Relaxed crystal structures

Ag2BeSiSe4 (Pc), relaxed in r2SCAN:
{"group": "Pn", "cell": {"a": 8.221, "b": 6.652, "c": 6.57, "beta": 89.91}, "sites": [["Ag", "2a", 0.25, 0.3298, 0], ["Ag", "2a", -0.0005, 0.8423, -0.0027], ["Be", "2a", 0.7474, 0.3123, -0.01], ["Si", "2a", 0.4991, 0.8153, -0.0097], ["Se", "2a", 0.2275, 0.3601, 0.3968], ["Se", "2a", 0.7718, 0.3047, 0.3347], ["Se", "2a", 0.024, 0.8537, 0.3961], ["Se", "2a", 0.474, 0.7927, 0.338]]}
